Relaxed surfaces of SrZrO3 (Pm-3m)

Miller indices refer to the conventional cell with roughly a = 4.2 Å. A slab's termination, or an adsorbate's site, needn't be the most stable one. Unless it was free, the lattice is the bulk crystal's, which may come from another functional.

A (100) slab (24 O, 8 Sr and 8 Zr atoms), relaxed in r2SCAN with the first 8 atoms held:
40
Lattice="8.2948 0 0 0 8.2948 0 0 0 23.6948" pbc="T T F"
Sr 0 0 11.847
Sr 4.147 0 11.847
O 2.074 2.074 11.847
O 6.221 2.074 11.847
Sr 0 4.147 11.847
Sr 4.147 4.147 11.847
O 2.074 6.221 11.847
O 6.221 6.221 11.847
O 2.084 6.724 7.771
O 6.222 6.722 7.771
Sr 0.006 7.986 8.103
Sr 4.155 7.979 8.058
O 4.146 1.867 9.458
O 8.294 1.977 9.451
Zr 2.082 6.115 9.646
Zr 6.221 6.114 9.645
O 1.998 0.036 9.891
O 6.279 0.036 9.891
Zr 2.07 2.075 9.916
Zr 6.219 2.073 9.915
O 0 6.284 9.922
O 4.148 6.397 9.936
O 2.121 4.109 9.968
O 6.149 4.108 9.969
O 2.024 8.256 13.729
O 6.224 8.257 13.725
O 4.139 2.166 13.769
O 8.289 2.224 13.763
O 2.087 4.182 13.812
O 6.167 4.185 13.809
Zr 2.068 6.222 13.779
Zr 6.213 6.223 13.778
Zr 6.218 1.969 14.047
Zr 2.069 1.967 14.051
O 8.284 6.044 14.236
O 4.135 6.101 14.241
Sr 4.147 3.835 15.603
Sr 8.291 3.837 15.621
O 2.069 2.571 15.928
O 6.22 2.576 15.923

A (100) slab with H2O added as an adsorbate (2 H, 25 O, 8 Sr and 8 Zr atoms), relaxed in r2SCAN with the first 16 atoms held:
43
Lattice="8.2948 0 0 0 8.2948 0 0 0 23.6948" pbc="T T F"
O 2.087 6.723 6.524
O 6.209 6.718 6.523
Sr 4.151 7.957 6.746
Sr 0 7.984 6.88
O 4.145 1.757 8.232
O 8.293 2.091 8.209
Zr 2.083 6.11 8.397
Zr 6.212 6.108 8.397
O 6.417 0.035 8.647
O 1.867 0.036 8.651
Zr 2.071 2.072 8.668
Zr 6.223 2.073 8.668
O 2.259 4.105 8.703
O 6.025 4.104 8.703
O 8.293 6.164 8.656
O 4.145 6.494 8.677
Sr 8.228 8.178 10.539
O 2.129 2.099 10.6
O 6.167 2.058 10.583
Sr 4.2 4.099 10.596
Sr 8.234 4.125 10.589
O 2.038 6.339 10.602
Sr 4.157 8.275 10.553
O 6.29 6.227 10.661
O 6.607 4.171 12.511
Zr 2.141 6.238 12.503
O 8.287 1.796 12.565
O 4.142 2.482 12.56
O 1.508 4.315 12.57
O 5.89 8.207 12.558
O 4.097 5.711 12.735
Zr 6.111 6.16 12.667
O 2.374 8.273 12.674
Zr 6.204 1.912 12.788
Zr 2.077 2.006 12.828
O 0.021 6.717 13.02
H 0.001 7.628 13.357
Sr 8.164 3.841 14.472
Sr 4.289 3.812 14.615
O 6.213 2.418 14.672
O 2.095 2.678 14.667
O 6.198 5.634 14.859
H 6.207 6.405 15.433

A (100) slab with H2O added as an adsorbate (2 H, 25 O, 8 Sr and 8 Zr atoms), relaxed in r2SCAN with the first 16 atoms held:
43
Lattice="8.2948 0 0 0 8.2948 0 0 0 23.6948" pbc="T T F"
O 2.087 6.723 6.524
O 6.209 6.718 6.523
Sr 4.151 7.957 6.746
Sr 0 7.984 6.88
O 4.145 1.757 8.232
O 8.293 2.091 8.209
Zr 2.083 6.11 8.397
Zr 6.212 6.108 8.397
O 6.417 0.035 8.647
O 1.867 0.036 8.651
Zr 2.071 2.072 8.668
Zr 6.223 2.073 8.668
O 2.259 4.105 8.703
O 6.025 4.104 8.703
O 8.293 6.164 8.656
O 4.145 6.494 8.677
O 2.083 2.054 10.597
O 6.152 2.058 10.593
Sr 0.038 4.221 10.635
O 6.215 6.358 10.577
Sr 0.013 8.157 10.572
Sr 4.195 8.239 10.571
Sr 4.164 4.192 10.652
O 2.05 6.195 10.669
O 6.489 4.22 12.454
Zr 6.221 6.281 12.497
O 5.982 0.007 12.609
O 0.008 2.001 12.577
O 4.116 2.409 12.575
O 1.876 4.109 12.623
O 2.312 8.264 12.565
Zr 2.066 1.962 12.662
Zr 2.086 6.227 12.676
Zr 6.2 2.042 12.826
O 4.191 5.862 12.788
O 8.278 6.299 12.803
Sr 0.029 4.009 14.317
Sr 4.027 3.977 14.45
O 6.18 2.745 14.669
O 2.041 2.414 14.822
O 2.054 5.648 14.891
H 2.018 1.644 15.395
H 2.029 6.404 15.482

A (100) slab with NH3 added as an adsorbate (3 H, 1 N, 24 O, 8 Sr and 8 Zr atoms), relaxed in r2SCAN with the first 16 atoms held:
44
Lattice="8.2948 0 0 0 8.2948 0 0 0 23.6948" pbc="T T F"
O 2.087 6.723 6.524
O 6.209 6.718 6.523
Sr 4.151 7.957 6.746
Sr 0 7.984 6.88
O 4.145 1.757 8.232
O 8.293 2.091 8.209
Zr 2.083 6.11 8.397
Zr 6.212 6.108 8.397
O 6.417 0.035 8.647
O 1.867 0.036 8.651
Zr 2.071 2.072 8.668
Zr 6.223 2.073 8.668
O 2.259 4.105 8.703
O 6.025 4.104 8.703
O 8.293 6.164 8.656
O 4.145 6.494 8.677
Sr 0.035 8.201 10.541
O 2.048 2.103 10.588
O 6.174 2.053 10.589
Sr 0.04 4.127 10.616
O 2.008 6.228 10.642
O 6.269 6.314 10.61
Sr 4.166 8.256 10.58
Sr 4.151 4.133 10.653
O 8.277 1.987 12.55
O 4.124 2.37 12.523
O 6.455 4.179 12.486
Zr 6.235 6.226 12.531
O 2.286 8.249 12.492
O 1.848 4.172 12.597
Zr 2.066 6.209 12.603
O 5.952 8.253 12.593
Zr 2.065 1.941 12.783
Zr 6.196 1.963 12.792
O 4.165 5.853 12.881
O 8.272 6.259 13.046
Sr 8.288 3.832 14.305
Sr 4.079 3.818 14.431
O 2.065 2.482 14.689
O 6.169 2.616 14.664
H 1.343 7.452 15.044
H 2.951 7.536 15.003
N 2.181 6.877 15.092
H 2.22 6.501 16.033

A (100) slab with NH3 added as an adsorbate (3 H, 1 N, 24 O, 8 Sr and 8 Zr atoms), relaxed in r2SCAN with the first 16 atoms held:
44
Lattice="8.2948 0 0 0 8.2948 0 0 0 23.6948" pbc="T T F"
O 2.087 6.723 6.524
O 6.209 6.718 6.523
Sr 4.151 7.957 6.746
Sr 0 7.984 6.88
O 4.145 1.757 8.232
O 8.293 2.091 8.209
Zr 2.083 6.11 8.397
Zr 6.212 6.108 8.397
O 6.417 0.035 8.647
O 1.867 0.036 8.651
Zr 2.071 2.072 8.668
Zr 6.223 2.073 8.668
O 2.259 4.105 8.703
O 6.025 4.104 8.703
O 8.293 6.164 8.656
O 4.145 6.494 8.677
Sr 4.149 4.178 10.544
Sr 4.15 8.226 10.538
O 2.004 2.134 10.598
O 6.284 2.131 10.598
O 2.283 6.153 10.632
O 6.011 6.157 10.632
Sr 0.006 8.292 10.67
Sr 0.001 4.075 10.751
O 4.143 2.449 12.499
Zr 2.108 6.222 12.536
Zr 6.19 6.225 12.536
O 2.338 8.266 12.48
O 5.939 8.266 12.485
O 8.292 1.937 12.602
O 8.293 6.489 12.618
O 1.737 4.218 12.729
O 6.543 4.217 12.73
Zr 2.1 1.955 12.809
Zr 6.194 1.954 12.81
O 4.145 5.868 13.095
Sr 4.148 3.783 14.501
Sr 0.001 3.652 14.558
O 2.136 2.435 14.717
O 6.157 2.434 14.718
H 0.058 6.722 14.691
N 0.068 6.308 15.634
H 0.87 6.713 16.109
H 7.562 6.708 16.114

A (100) slab with NH3 added as an adsorbate (3 H, 1 N, 24 O, 8 Sr and 8 Zr atoms), relaxed in r2SCAN with the first 16 atoms held:
44
Lattice="8.2948 0 0 0 8.2948 0 0 0 23.6948" pbc="T T F"
O 2.087 6.723 6.524
O 6.209 6.718 6.523
Sr 4.151 7.957 6.746
Sr 0 7.984 6.88
O 4.145 1.757 8.232
O 8.293 2.091 8.209
Zr 2.083 6.11 8.397
Zr 6.212 6.108 8.397
O 6.417 0.035 8.647
O 1.867 0.036 8.651
Zr 2.071 2.072 8.668
Zr 6.223 2.073 8.668
O 2.259 4.105 8.703
O 6.025 4.104 8.703
O 8.293 6.164 8.656
O 4.145 6.494 8.677
Sr 0.096 8.158 10.543
O 2.138 2.091 10.583
O 6.083 2.079 10.595
Sr 4.103 4.061 10.603
Sr 0.082 4.157 10.578
O 6.335 6.337 10.61
Sr 4.157 8.287 10.559
O 1.933 6.198 10.659
O 8.277 1.835 12.527
O 6.72 4.265 12.539
Zr 6.159 6.211 12.506
O 2.302 8.207 12.481
O 4.124 2.44 12.582
O 1.663 4.181 12.556
O 4.192 5.724 12.679
Zr 2.187 6.152 12.682
O 5.938 8.246 12.671
Zr 2.059 1.908 12.782
Zr 6.204 1.989 12.813
O 8.252 6.548 13.244
H -0.001 7.45 13.596
Sr 0.07 3.812 14.444
O 2.028 2.403 14.673
O 6.205 2.644 14.663
Sr 3.99 3.749 14.658
N 2.429 5.914 14.99
H 3.126 6.628 15.215
H 1.663 6.194 15.6

A (100) slab (24 O, 8 Sr and 8 Zr atoms), relaxed in r2SCAN with the first 16 atoms held:
40
Lattice="8.2948 0 0 0 8.2948 0 0 0 23.6948" pbc="T T F"
O 2.087 6.723 6.524
O 6.209 6.718 6.523
Sr 4.151 7.957 6.746
Sr 0 7.984 6.88
O 4.145 1.757 8.232
O 8.293 2.091 8.209
Zr 2.083 6.11 8.397
Zr 6.212 6.108 8.397
O 6.417 0.035 8.647
O 1.867 0.036 8.651
Zr 2.071 2.072 8.668
Zr 6.223 2.073 8.668
O 2.259 4.105 8.703
O 6.025 4.104 8.703
O 8.293 6.164 8.656
O 4.145 6.494 8.677
O 2.101 2.081 10.587
O 6.195 2.082 10.586
Sr 0 4.11 10.631
O 2.035 6.248 10.631
O 6.261 6.249 10.63
Sr 0.003 8.221 10.558
Sr 4.146 8.279 10.579
Sr 4.147 4.11 10.653
O 8.292 2.023 12.518
O 4.144 2.338 12.534
O 1.878 4.178 12.542
O 6.409 4.178 12.542
O 2.262 8.248 12.512
O 6.021 8.248 12.512
Zr 2.069 6.218 12.559
Zr 6.23 6.219 12.558
Zr 2.08 1.952 12.796
Zr 6.216 1.951 12.795
O 4.146 5.894 12.985
O 8.294 6.217 13.057
Sr 8.294 3.828 14.329
Sr 4.149 3.787 14.464
O 2.079 2.563 14.672
O 6.215 2.559 14.671

A (100) slab (12 O, 4 Sr and 4 Zr atoms), relaxed in r2SCAN with the first 4 atoms held:
20
Lattice="4.1474 0 0 0 8.2948 0 0 0 23.6948" pbc="T T F"
Sr 0 0 11.847
O 2.074 2.074 11.847
Sr 0 4.147 11.847
O 2.074 6.221 11.847
O 2.074 6.724 7.771
Sr 0 7.985 8.083
O 0 1.926 9.456
Zr 2.074 6.116 9.646
O 2.074 0.037 9.893
Zr 2.074 2.076 9.916
O 0 6.344 9.927
O 2.074 4.111 9.977
O 2.074 8.258 13.718
O 0 2.197 13.768
O 2.074 4.185 13.802
Zr 2.074 6.223 13.779
Zr 2.074 1.968 14.049
O 0 6.074 14.239
Sr 0 3.837 15.611
O 2.074 2.577 15.924

A (100) slab with F added as an adsorbate (1 F, 24 O, 8 Sr and 8 Zr atoms, net moment 1 μB), relaxed in r2SCAN with the first 24 atoms held:
41
Lattice="8.2948 0 0 0 8.2948 0 0 0 23.6948" pbc="T T F"
O 2.074 6.724 6.521
O 6.221 6.724 6.521
Sr 0 7.985 6.833
Sr 4.147 7.985 6.833
O 0 1.926 8.206
O 4.147 1.926 8.206
Zr 2.074 6.116 8.396
Zr 6.221 6.116 8.396
O 2.074 0.037 8.643
O 6.221 0.037 8.643
Zr 2.074 2.076 8.666
Zr 6.221 2.076 8.666
O 2.074 4.111 8.727
O 6.221 4.111 8.727
O 0 6.344 8.677
O 4.147 6.344 8.677
Sr 0 0 10.597
Sr 4.147 0 10.597
O 2.074 2.074 10.597
O 6.221 2.074 10.597
Sr 0 4.147 10.597
Sr 4.147 4.147 10.597
O 2.074 6.221 10.597
O 6.221 6.221 10.597
O 1.874 4.139 12.436
O 8.26 2.012 12.515
O 4.171 2.363 12.514
Zr 6.212 6.281 12.511
O 2.267 8.261 12.454
Zr 2.075 6.233 12.577
O 6.012 8.293 12.592
Zr 6.215 2.005 12.743
O 4.183 5.889 12.737
Zr 2.075 1.966 12.774
O 6.415 4.174 12.792
O 8.258 6.255 12.774
Sr 0.211 4.04 14.36
Sr 3.941 4.01 14.417
O 2.076 2.527 14.647
O 6.224 2.896 14.667
F 2.089 5.662 14.736

A (100) slab (24 O, 8 Sr and 8 Zr atoms), relaxed in r2SCAN with the first 24 atoms held:
40
Lattice="8.2948 0 0 0 8.2948 0 0 0 23.6948" pbc="T T F"
O 2.074 6.724 6.521
O 6.221 6.724 6.521
Sr 0 7.985 6.833
Sr 4.147 7.985 6.833
O 0 1.926 8.206
O 4.147 1.926 8.206
Zr 2.074 6.116 8.396
Zr 6.221 6.116 8.396
O 2.074 0.037 8.643
O 6.221 0.037 8.643
Zr 2.074 2.076 8.666
Zr 6.221 2.076 8.666
O 2.074 4.111 8.727
O 6.221 4.111 8.727
O 0 6.344 8.677
O 4.147 6.344 8.677
Sr 0 0 10.597
Sr 4.147 0 10.597
O 2.074 2.074 10.597
O 6.221 2.074 10.597
Sr 0 4.147 10.597
Sr 4.147 4.147 10.597
O 2.074 6.221 10.597
O 6.221 6.221 10.597
O 0 2.045 12.537
O 4.147 2.329 12.514
O 1.904 4.184 12.548
O 6.39 4.184 12.548
Zr 2.071 6.221 12.527
Zr 6.223 6.221 12.527
O 2.232 8.255 12.481
O 6.061 8.255 12.48
Zr 2.081 1.964 12.798
Zr 6.213 1.964 12.798
O 4.147 5.931 12.963
O -0.001 6.216 12.987
Sr -0.001 3.838 14.32
Sr 4.147 3.818 14.431
O 2.086 2.575 14.672
O 6.208 2.574 14.672
